Relaxed point defects in RuZnNi6 (P-6m2)

Each is one defect in a periodic cell, named by the atoms that it adds and removes. Nearby atoms may have rearranged, and its site needn't be the most stable one. Unless it was free, the lattice is the bulk crystal's, which may come from another functional.

One interstitial H atom (HNi36Ru6Zn6, net moment 28.6 μB), relaxed in r2SCAN with the lattice free:
49
Lattice="0 0 8.2373 7.5525 4.3604 0 -7.5525 4.3604 0" pbc="T T T"
Ni -2.519 2.913 0.003
Ni -6.325 5.041 0.003
Ni -3.739 5.041 0.003
Ni -1.286 5.033 0.003
Ni 6.327 5.033 0.003
Ni 0.007 7.273 0.003
H 2.52 4.329 1.098
Ni 0.003 1.399 2.061
Ni -3.753 3.614 2.061
Ni -1.276 3.614 2.061
Ni 1.246 3.593 2.082
Ni 3.795 3.593 2.082
Zn -5.032 5.78 2.066
Ni -2.514 5.759 2.061
Zn 0.001 5.783 2.066
Ni 2.52 5.8 2.082
Zn 5.04 5.783 2.066
Ni -1.236 7.974 2.061
Ni 1.241 7.974 2.061
Ni -2.515 2.913 4.12
Ru -0.003 2.872 4.125
Ni 2.52 2.913 4.133
Ni -6.324 5.037 4.12
Ni -3.741 5.037 4.12
Ni -1.288 5.036 4.12
Ni 1.294 5.037 4.133
Ni 3.747 5.037 4.133
Ni 6.329 5.036 4.12
Ru -2.509 7.232 4.125
Ru 2.52 7.243 4.125
Ni 0.003 7.273 4.12
Ni 0.003 1.398 6.178
Ni -3.753 3.613 6.178
Ni -1.276 3.614 6.178
Ni 1.278 3.612 6.178
Ni 3.762 3.612 6.178
Zn -5.032 5.778 6.178
Ni -2.515 5.759 6.178
Zn -0.001 5.784 6.178
Ni 2.52 5.763 6.178
Zn 5.041 5.784 6.178
Ni -1.236 7.975 6.178
Ni 1.241 7.974 6.178
Ru -0.016 2.865 8.231
Ni 2.52 2.885 8.22
Ni 1.27 5.051 8.22
Ni 3.771 5.051 8.22
Ru -2.496 7.225 8.231
Ru 2.52 7.258 8.231
